Relaxed structures from a DFT study of the etch step (*N)2(*NH)SiF + HCOOH(g) → (*N)2SiF(OCHO)···*NH2 (HCOOH adding across the Si-N back bond (to *NH)) on β-Si3N4(0001) with 6.0 NH2 and 6.0 NH per nm²

They can include metastable forms and reference structures, such as a clean host or a free molecule. Learned potentials proposed many of the starting structures, and made any amorphous part.

A slab (CFH45N68O2Si45), relaxed in r2SCAN+rVV10 with the first 60 atoms held:
162
Lattice="13.1581 0 0 -6.5791 11.3953 0 0 0 25" pbc="T T F"
H 10.907 0.976 6
H 6.859 1.361 6
H 1.971 1.461 6
H 4.328 4.775 6
H 0.28 5.159 6
H 8.55 5.26 6
H -2.251 8.573 6
H 6.859 8.958 6
H 1.971 9.058 6
H 4.546 1.866 6.36
H -0.657 2.727 6.36
H 9.269 3.005 6.359
H -2.033 5.664 6.36
H 5.922 6.525 6.36
H 2.689 6.803 6.359
H 4.546 9.463 6.36
H -0.657 10.323 6.36
H -3.89 10.602 6.359
N 8.772 0 7.197
Si 10.487 0.212 7.197
Si 7.731 1.379 7.197
Si 1.52 2.207 7.197
N -0.203 2.392 7.197
N 4.609 2.426 7.197
N 8.752 2.779 7.197
N 2.193 3.798 7.197
Si 3.908 4.011 7.197
Si 1.152 5.177 7.197
Si 8.099 6.006 7.197
N -1.97 6.225 7.197
N 6.376 6.191 7.197
N 2.173 6.577 7.197
N -4.386 7.597 7.197
Si -2.672 7.809 7.197
Si 7.731 8.975 7.197
Si 1.52 9.804 7.197
N -0.203 9.989 7.197
N 4.609 10.023 7.197
N -4.406 10.375 7.197
N 4.386 0 8.649
N 10.985 1.02 8.649
N 1.97 1.372 8.649
N 6.783 1.406 8.649
Si 5.059 1.591 8.649
Si -1.152 2.42 8.649
Si 9.251 3.586 8.649
N -2.193 3.799 8.649
N 4.406 4.818 8.649
N 0.203 5.205 8.649
N 8.549 5.171 8.649
Si -1.52 5.389 8.649
Si 5.427 6.218 8.649
Si 2.672 7.384 8.649
N 4.386 7.597 8.649
N -2.173 8.617 8.649
N 1.97 8.969 8.649
N 6.782 9.003 8.649
Si 5.059 9.188 8.649
Si -1.152 10.017 8.649
Si -3.908 11.183 8.649
N 8.773 0.001 10.13
Si 10.493 0.2 10.102
Si 7.74 1.391 10.102
Si 1.507 2.216 10.084
N -0.218 2.39 10.099
N 4.616 2.415 10.096
N 8.763 2.793 10.096
N 2.192 3.803 10.123
Si 3.914 4.002 10.101
Si 1.158 5.194 10.103
Si 8.085 6.005 10.103
N -1.961 6.21 10.096
N 6.359 6.188 10.096
N 2.18 6.593 10.096
N 8.772 7.595 10.127
Si -2.666 7.796 10.102
Si 7.736 8.983 10.103
Si 1.506 9.806 10.102
N -0.22 9.99 10.095
N 4.617 10.01 10.095
N -4.401 10.388 10.094
N 1.972 1.386 11.529
N 10.989 1.001 11.559
N 6.793 1.416 11.555
Si 5.075 1.585 11.553
Si -1.161 2.401 11.564
Si 9.25 3.603 11.56
N 4.407 4.802 11.557
N 0.218 5.215 11.558
N 8.536 5.176 11.557
Si -1.501 5.388 11.562
Si 5.416 6.207 11.559
Si 2.665 7.402 11.559
N -2.176 8.604 11.553
N 1.952 8.976 11.556
N 6.792 9.01 11.554
Si 5.074 9.184 11.558
Si -1.166 10.004 11.556
Si -3.913 11.193 11.555
N 4.384 0 11.653
N -2.185 3.795 11.663
N 4.384 7.597 11.652
Si 1.546 2.246 12.943
N 4.56 2.46 12.931
N 8.748 2.727 12.938
N 6.421 6.211 12.942
N -2.015 6.264 12.935
N 2.16 6.533 12.941
N -0.16 10.01 12.937
N 4.563 10.053 12.939
N -4.436 10.344 12.936
Si 10.47 0.225 13.023
Si 7.722 1.363 13.017
N -0.144 2.385 12.959
Si 3.898 4.035 13.024
Si 1.133 5.173 13.034
Si 8.119 6.012 13.02
Si -2.687 7.834 13.022
Si 7.715 8.967 13.024
Si 1.534 9.802 13.022
N 2.191 3.805 13.162
N -4.391 7.604 13.177
N 2.186 11.393 13.182
H 9.502 2.678 13.623
H -0.467 3.084 13.63
H -2.414 5.633 13.629
H 2.901 6.51 13.64
H 6.082 6.888 13.625
H 4.174 9.418 13.634
H -0.519 10.657 13.636
H 4.328 1.836 13.695
H -3.746 10.384 13.682
F 2.062 1.396 14.233
N 10.889 1.142 14.424
N 6.727 1.312 14.436
N 4.32 4.917 14.439
N 0.157 5.071 14.432
N 8.686 5.184 14.427
N -2.248 8.728 14.434
N 6.719 8.885 14.434
N 2.09 8.978 14.434
H 11.858 1.379 14.574
H 6.165 2.128 14.631
H 8.381 4.232 14.568
H 5.29 5.141 14.605
H -0.537 5.766 14.647
H 1.762 8.037 14.595
H -1.264 8.887 14.595
H 6.095 9.663 14.595
H 0.47 4.543 15.233
H 10.445 0.839 15.279
H 7.229 1.025 15.266
H 3.835 4.647 15.283
H 8.637 5.721 15.281
H -2.71 8.417 15.278
H 7.238 8.676 15.277
H 2.064 9.527 15.281
H 1.116 0.675 15.461
O 0.66 0.4 16.289
O 0.271 2.616 16.48
C 0.194 1.487 16.893
H -0.291 1.214 17.842

A slab (CFH45N68O2Si45), relaxed in r2SCAN+rVV10 with the first 60 atoms held:
162
Lattice="13.1581 0 0 -6.5791 11.3953 0 0 0 25" pbc="T T F"
H 10.907 0.976 6
H 6.859 1.361 6
H 1.971 1.461 6
H 4.328 4.775 6
H 0.28 5.159 6
H 8.55 5.26 6
H -2.251 8.573 6
H 6.859 8.958 6
H 1.971 9.058 6
H 4.546 1.866 6.36
H -0.657 2.727 6.36
H 9.269 3.005 6.359
H -2.033 5.664 6.36
H 5.922 6.525 6.36
H 2.689 6.803 6.359
H 4.546 9.463 6.36
H -0.657 10.323 6.36
H -3.89 10.602 6.359
N 8.772 0 7.197
Si 10.487 0.212 7.197
Si 7.731 1.379 7.197
Si 1.52 2.207 7.197
N -0.203 2.392 7.197
N 4.609 2.426 7.197
N 8.752 2.779 7.197
N 2.193 3.798 7.197
Si 3.908 4.011 7.197
Si 1.152 5.177 7.197
Si 8.099 6.006 7.197
N -1.97 6.225 7.197
N 6.376 6.191 7.197
N 2.173 6.577 7.197
N -4.386 7.597 7.197
Si -2.672 7.809 7.197
Si 7.731 8.975 7.197
Si 1.52 9.804 7.197
N -0.203 9.989 7.197
N 4.609 10.023 7.197
N -4.406 10.375 7.197
N 4.386 0 8.649
N 10.985 1.02 8.649
N 1.97 1.372 8.649
N 6.783 1.406 8.649
Si 5.059 1.591 8.649
Si -1.152 2.42 8.649
Si 9.251 3.586 8.649
N -2.193 3.799 8.649
N 4.406 4.818 8.649
N 0.203 5.205 8.649
N 8.549 5.171 8.649
Si -1.52 5.389 8.649
Si 5.427 6.218 8.649
Si 2.672 7.384 8.649
N 4.386 7.597 8.649
N -2.173 8.617 8.649
N 1.97 8.969 8.649
N 6.782 9.003 8.649
Si 5.059 9.188 8.649
Si -1.152 10.017 8.649
Si -3.908 11.183 8.649
Si 10.494 0.191 10.097
Si 7.742 1.377 10.096
Si 1.517 2.198 10.133
N -0.218 2.398 10.097
N 4.621 2.418 10.094
N 8.767 2.782 10.094
N 2.195 3.792 10.116
Si 3.91 4.001 10.096
Si 1.164 5.178 10.094
Si 8.085 6.012 10.098
N -1.956 6.214 10.094
N 6.361 6.188 10.092
N 2.173 6.589 10.094
N -4.383 7.597 10.119
Si -2.665 7.801 10.103
Si 7.741 8.988 10.101
Si 1.499 9.8 10.103
N -0.225 9.993 10.099
N 4.622 10.009 10.097
N -4.406 10.4 10.103
N 2.199 11.387 10.123
N 6.806 1.392 11.545
Si -1.197 2.409 11.504
Si 9.239 3.605 11.546
N 4.389 4.823 11.538
N 0.22 5.172 11.55
N 8.535 5.174 11.548
N 6.79 8.968 11.541
N 10.991 0.994 11.566
N 1.913 1.394 11.612
Si 5.088 1.595 11.551
Si -1.496 5.397 11.554
Si 5.413 6.208 11.55
Si 2.662 7.397 11.556
N 4.379 7.594 11.649
N -2.18 8.606 11.554
N 1.946 8.969 11.555
Si 5.082 9.171 11.552
Si -1.183 10.016 11.56
Si -3.937 11.216 11.581
N 4.374 0.019 11.658
N -2.193 3.803 11.654
N 4.691 2.527 12.925
N 8.741 2.719 12.92
N 6.411 6.188 12.939
N -2.005 6.269 12.927
N 2.158 6.526 12.94
N -0.17 9.998 12.938
N 4.591 10.046 12.934
N -4.465 10.3 12.915
Si 10.453 0.184 13.018
Si 7.717 1.352 13.014
N -0.2 2.396 12.998
Si 3.913 4.041 13.005
Si 1.166 5.146 13.007
Si 8.108 5.995 13.013
Si -2.693 7.838 13.026
Si 7.704 8.932 13.018
Si 1.521 9.789 13.022
N 2.208 3.776 13.14
Si 1.626 2.164 13.214
N 8.766 7.574 13.168
N 2.177 11.383 13.154
H -0.373 3.296 13.495
H -0.743 1.767 13.639
H -2.371 5.635 13.633
H 2.905 6.497 13.634
H 6.068 6.857 13.629
H 4.433 1.903 13.679
H 9.318 2.943 13.72
H 4.278 9.412 13.665
H -0.545 10.609 13.658
H -3.949 10.519 13.756
F 2.678 1.189 13.994
N 11.049 0.97 14.441
N 4.283 4.94 14.432
N 0.126 5.008 14.37
N 8.644 5.154 14.438
N 6.722 8.835 14.439
N 2.088 8.985 14.435
N 6.777 1.311 14.46
N -2.254 8.684 14.451
H 5.248 5.149 14.638
H -0.511 5.757 14.59
H 1.773 8.047 14.631
H 6.193 2.097 14.7
H 8.135 4.318 14.688
H -1.29 8.861 14.68
H 6.284 9.705 14.709
H 11.751 0.482 14.99
H 10.408 1.459 15.048
O 1.077 2.424 15.132
H 0.507 4.535 15.178
H 8.718 5.763 15.242
H 7.263 8.508 15.23
H 7.237 0.922 15.269
H 3.774 4.645 15.254
H -2.846 8.607 15.261
H 2.151 9.548 15.269
O 0.454 0.32 15.626
C 0.77 1.469 15.931
H 0.796 1.769 16.998

A slab (CFH45N68O2Si45), relaxed in r2SCAN+rVV10 with the first 60 atoms held:
162
Lattice="13.1581 0 0 -6.5791 11.3953 0 0 0 25" pbc="T T F"
H 10.907 0.976 6
H 6.859 1.361 6
H 1.971 1.461 6
H 4.328 4.775 6
H 0.28 5.159 6
H 8.55 5.26 6
H -2.251 8.573 6
H 6.859 8.958 6
H 1.971 9.058 6
H 4.546 1.866 6.36
H -0.657 2.727 6.36
H 9.269 3.005 6.359
H -2.033 5.664 6.36
H 5.922 6.525 6.36
H 2.689 6.803 6.359
H 4.546 9.463 6.36
H -0.657 10.323 6.36
H -3.89 10.602 6.359
N 8.772 0 7.197
Si 10.487 0.212 7.197
Si 7.731 1.379 7.197
Si 1.52 2.207 7.197
N -0.203 2.392 7.197
N 4.609 2.426 7.197
N 8.752 2.779 7.197
N 2.193 3.798 7.197
Si 3.908 4.011 7.197
Si 1.152 5.177 7.197
Si 8.099 6.006 7.197
N -1.97 6.225 7.197
N 6.376 6.191 7.197
N 2.173 6.577 7.197
N -4.386 7.597 7.197
Si -2.672 7.809 7.197
Si 7.731 8.975 7.197
Si 1.52 9.804 7.197
N -0.203 9.989 7.197
N 4.609 10.023 7.197
N -4.406 10.375 7.197
N 4.386 0 8.649
N 10.985 1.02 8.649
N 1.97 1.372 8.649
N 6.783 1.406 8.649
Si 5.059 1.591 8.649
Si -1.152 2.42 8.649
Si 9.251 3.586 8.649
N -2.193 3.799 8.649
N 4.406 4.818 8.649
N 0.203 5.205 8.649
N 8.549 5.171 8.649
Si -1.52 5.389 8.649
Si 5.427 6.218 8.649
Si 2.672 7.384 8.649
N 4.386 7.597 8.649
N -2.173 8.617 8.649
N 1.97 8.969 8.649
N 6.782 9.003 8.649
Si 5.059 9.188 8.649
Si -1.152 10.017 8.649
Si -3.908 11.183 8.649
Si 10.493 0.191 10.094
Si 7.743 1.375 10.095
Si 1.517 2.196 10.136
N -0.215 2.399 10.087
N 4.625 2.42 10.094
N 8.767 2.781 10.097
N 2.195 3.79 10.115
Si 3.91 4.002 10.098
Si 1.166 5.175 10.095
Si 8.086 6.013 10.099
N -1.954 6.219 10.093
N 6.362 6.191 10.093
N 2.173 6.589 10.093
N -4.384 7.599 10.119
Si -2.666 7.805 10.105
Si 7.74 8.99 10.101
Si 1.498 9.798 10.102
N -0.225 9.99 10.1
N 4.623 10.01 10.098
N -4.401 10.397 10.108
N 2.2 11.385 10.119
N 6.81 1.376 11.542
Si -1.195 2.421 11.49
Si 9.241 3.608 11.547
N 4.381 4.832 11.536
Si -1.492 5.397 11.547
Si 5.411 6.208 11.55
N 6.788 8.979 11.546
N 10.993 1.001 11.557
N 1.911 1.388 11.615
Si 5.096 1.602 11.552
N -2.194 3.81 11.634
N 0.223 5.17 11.552
N 8.538 5.18 11.552
Si 2.663 7.393 11.557
N -2.182 8.607 11.56
N 1.944 8.965 11.555
Si 5.078 9.177 11.556
Si -1.183 10.017 11.562
Si -3.931 11.221 11.581
N 4.378 0.023 11.66
N 4.38 7.599 11.652
N 4.733 2.552 12.922
N 8.751 2.721 12.922
N 6.411 6.181 12.938
N -1.995 6.263 12.924
N 2.167 6.519 12.941
N -0.172 10.009 12.945
N 4.576 10.046 12.948
N -4.471 10.313 12.93
Si 10.451 0.201 13.007
Si 7.722 1.363 13.014
N -0.196 2.414 12.958
Si 3.922 4.049 13.014
Si 1.176 5.137 13.006
Si 8.106 6.004 13.015
Si -2.687 7.825 13.036
Si 7.706 8.932 13.016
Si 1.521 9.794 13.015
N 2.214 3.767 13.141
N 2.179 11.387 13.146
Si 1.633 2.156 13.232
N 8.768 7.583 13.154
H -0.379 3.29 13.486
H -0.712 1.748 13.593
H 2.922 6.466 13.627
H 6.06 6.83 13.64
H 4.132 9.406 13.609
H -0.515 10.671 13.639
H 4.481 1.938 13.685
H -2.291 5.633 13.663
H 9.083 3.156 13.772
H -4.059 10.646 13.788
F 2.782 1.206 13.951
N 11.103 0.985 14.411
N 4.261 4.945 14.446
N 0.15 5.011 14.391
N 6.726 8.829 14.432
N 2.108 8.985 14.422
N 6.788 1.314 14.465
N 8.617 5.164 14.455
N -2.187 8.492 14.536
H -0.459 5.792 14.591
H 1.811 8.035 14.588
H -1.237 8.833 14.579
H 6.053 9.557 14.61
H 6.196 2.092 14.711
H 5.223 5.145 14.669
H 7.961 4.489 14.828
H 10.595 1.717 14.884
O 0.921 2.026 14.984
H -2.805 9.132 15.012
H 11.61 0.422 15.077
H 3.758 4.561 15.241
H 0.652 4.718 15.221
H 8.894 5.798 15.194
H 7.271 0.944 15.271
H 7.207 8.544 15.273
H 2.092 9.533 15.27
C 1.481 2.419 16.086
O 2.418 3.187 16.219
H 0.976 1.991 16.976

A slab (CFH45N68O2Si45), relaxed in r2SCAN+rVV10 with the first 60 atoms held:
162
Lattice="13.1581 0 0 -6.5791 11.3953 0 0 0 25" pbc="T T F"
H 10.907 0.976 6
H 6.859 1.361 6
H 1.971 1.461 6
H 4.328 4.775 6
H 0.28 5.159 6
H 8.55 5.26 6
H -2.251 8.573 6
H 6.859 8.958 6
H 1.971 9.058 6
H 4.546 1.866 6.36
H -0.657 2.727 6.36
H 9.268 3.005 6.359
H -2.033 5.664 6.36
H 5.922 6.525 6.36
H 2.69 6.803 6.359
H 4.546 9.463 6.36
H -0.657 10.323 6.36
H -3.89 10.602 6.359
N 8.772 0 7.197
Si 10.487 0.212 7.197
Si 7.731 1.378 7.197
Si 1.52 2.207 7.197
N -0.203 2.392 7.197
N 4.609 2.426 7.197
N 8.752 2.779 7.197
N 2.193 3.798 7.197
Si 3.908 4.011 7.197
Si 1.152 5.177 7.197
Si 8.099 6.006 7.197
N -1.97 6.225 7.197
N 6.376 6.19 7.197
N 2.173 6.577 7.197
N -4.386 7.597 7.197
Si -2.672 7.809 7.197
Si 7.731 8.975 7.197
Si 1.52 9.804 7.197
N -0.203 9.989 7.197
N 4.609 10.023 7.197
N -4.406 10.375 7.197
N 4.386 0 8.649
N 10.985 1.02 8.649
N 1.97 1.372 8.649
N 6.782 1.406 8.649
Si 5.059 1.591 8.649
Si -1.152 2.42 8.649
Si 9.251 3.586 8.649
N -2.193 3.798 8.649
N 4.406 4.818 8.649
N 0.203 5.205 8.649
N 8.549 5.171 8.649
Si -1.52 5.39 8.649
Si 5.427 6.218 8.649
Si 2.672 7.384 8.649
N 4.386 7.597 8.649
N -2.173 8.617 8.649
N 1.97 8.969 8.649
N 6.782 9.003 8.649
Si 5.059 9.188 8.649
Si -1.152 10.017 8.649
Si -3.908 11.183 8.649
Si 10.493 0.191 10.097
Si 7.742 1.377 10.096
Si 1.517 2.198 10.133
N -0.218 2.398 10.097
N 4.621 2.418 10.094
N 8.767 2.782 10.094
N 2.194 3.792 10.116
Si 3.91 4.001 10.097
Si 1.164 5.178 10.094
Si 8.085 6.012 10.098
N -1.956 6.214 10.095
N 6.361 6.188 10.093
N 2.173 6.589 10.094
N -4.383 7.597 10.12
Si -2.665 7.801 10.103
Si 7.741 8.989 10.102
Si 1.499 9.8 10.103
N -0.225 9.993 10.099
N 4.622 10.009 10.098
N -4.407 10.401 10.104
N 2.199 11.387 10.122
N 6.805 1.391 11.544
Si -1.197 2.407 11.504
Si 9.24 3.604 11.547
N 4.389 4.823 11.538
N 0.22 5.173 11.55
N 8.534 5.174 11.549
N 6.79 8.969 11.544
N 10.99 0.994 11.565
N 1.913 1.394 11.613
Si 5.087 1.595 11.551
Si -1.496 5.395 11.553
Si 5.412 6.209 11.551
Si 2.662 7.398 11.556
N 4.379 7.595 11.65
N -2.179 8.605 11.554
N 1.945 8.968 11.555
Si 5.082 9.173 11.554
Si -1.183 10.016 11.56
Si -3.937 11.216 11.581
N 4.373 0.018 11.658
N -2.193 3.801 11.653
N 4.69 2.527 12.926
N 8.74 2.717 12.919
N 6.411 6.189 12.94
N -2.009 6.264 12.927
N 2.158 6.526 12.94
N -0.171 9.997 12.938
N 4.591 10.049 12.936
N -4.461 10.299 12.916
Si 10.45 0.186 13.019
Si 7.715 1.352 13.014
N -0.199 2.394 12.999
Si 3.913 4.041 13.005
Si 1.165 5.146 13.007
Si 8.107 5.996 13.013
Si -2.692 7.836 13.024
Si 7.706 8.933 13.02
Si 1.52 9.788 13.022
N 2.208 3.776 13.139
Si 1.626 2.164 13.215
N 8.767 7.573 13.17
N 2.175 11.382 13.152
H -0.373 3.293 13.496
H -0.741 1.761 13.639
H -2.376 5.63 13.632
H 2.905 6.496 13.633
H 6.069 6.86 13.629
H 4.43 1.903 13.679
H 9.299 2.959 13.727
H 4.278 9.414 13.667
H -0.546 10.607 13.659
H -3.928 10.501 13.752
F 2.676 1.188 13.995
N 11.043 0.976 14.439
N 4.282 4.94 14.432
N 0.126 5.007 14.369
N 8.64 5.152 14.44
N -2.246 8.689 14.447
N 6.723 8.837 14.441
N 2.086 8.984 14.435
N 6.776 1.311 14.46
H 5.246 5.15 14.639
H -0.515 5.754 14.586
H 1.773 8.045 14.63
H 6.189 2.095 14.699
H 8.117 4.323 14.688
H -1.272 8.839 14.655
H 6.28 9.706 14.706
H 11.733 0.486 15.002
H 10.413 1.497 15.028
O 1.081 2.431 15.132
H 0.505 4.534 15.177
H 8.704 5.764 15.243
H 7.268 8.519 15.233
H 7.235 0.921 15.269
H 3.773 4.642 15.254
H -2.792 8.509 15.276
H 2.15 9.546 15.27
O 0.43 0.336 15.629
C 0.758 1.482 15.931
H 0.781 1.785 16.998
